Relaxed surfaces of ZrGe (Pnma)

Miller indices refer to the conventional cell with roughly a = 7.1 Å, b = 3.9 Å, c = 5.4 Å. A slab's termination, or an adsorbate's site, needn't be the most stable one. Unless it was free, the lattice is the bulk crystal's, which may come from another functional.

A (101) slab with H added as an adsorbate (Ge16HZr16), relaxed in r2SCAN with the first 16 atoms held:
33
Lattice="7.8319 0 0 0 8.9277 0 0 0 23.2113" pbc="T T F"
Zr 0.979 6.338 6.571
Zr 4.895 6.338 6.571
Ge 2.937 4.554 6.753
Ge 6.853 4.554 6.753
Zr 0.979 2.809 7.545
Zr 4.895 2.809 7.545
Ge 0.979 8.828 7.51
Ge 4.895 8.828 7.51
Ge 2.937 1.188 8.636
Ge 6.853 1.188 8.636
Zr 2.937 7.092 8.952
Zr 6.853 7.092 8.952
Ge 0.979 5.148 9.128
Ge 4.895 5.148 9.128
Zr 2.937 3.51 10.174
Zr 6.853 3.51 10.174
Zr 0.979 0.667 10.536
Zr 4.895 0.673 10.544
Ge 2.948 7.951 11.596
Ge 6.842 7.951 11.596
Zr 0.979 5.99 11.729
Zr 4.895 6.02 11.77
Ge 0.979 2.987 12.083
Ge 4.895 3.025 12.063
Zr 3.024 1.386 13.165
Zr 6.766 1.386 13.165
Ge 2.927 4.284 13.217
Ge 6.863 4.284 13.217
Ge 0.979 8.598 13.471
Ge 4.895 8.427 14.084
Zr 2.714 6.753 14.238
Zr 7.076 6.753 14.237
H 0.979 6.443 15.34

A (101) slab with H added as an adsorbate (Ge16HZr16), relaxed in r2SCAN with the first 16 atoms held:
33
Lattice="7.8319 0 0 0 8.9277 0 0 0 23.2113" pbc="T T F"
Zr 0.979 6.338 6.571
Zr 4.895 6.338 6.571
Ge 2.937 4.554 6.753
Ge 6.853 4.554 6.753
Zr 0.979 2.809 7.545
Zr 4.895 2.809 7.545
Ge 0.979 8.828 7.51
Ge 4.895 8.828 7.51
Ge 2.937 1.188 8.636
Ge 6.853 1.188 8.636
Zr 2.937 7.092 8.952
Zr 6.853 7.092 8.952
Ge 0.979 5.148 9.128
Ge 4.895 5.148 9.128
Zr 2.937 3.51 10.174
Zr 6.853 3.51 10.174
Zr 0.979 0.687 10.514
Zr 4.895 0.663 10.572
Ge 2.876 7.957 11.598
Ge 6.914 7.957 11.598
Zr 0.979 5.917 11.697
Zr 4.895 5.991 11.736
Ge 0.979 2.976 12.097
Ge 4.895 2.981 12.144
Ge 2.979 4.318 13.212
Ge 6.811 4.319 13.212
Zr 2.842 1.342 13.266
Zr 6.948 1.341 13.266
H 0.979 6.321 13.616
Ge 4.895 8.495 13.594
Zr 2.754 6.958 14.131
Zr 7.036 6.959 14.131
Ge 0.979 8.914 14.787
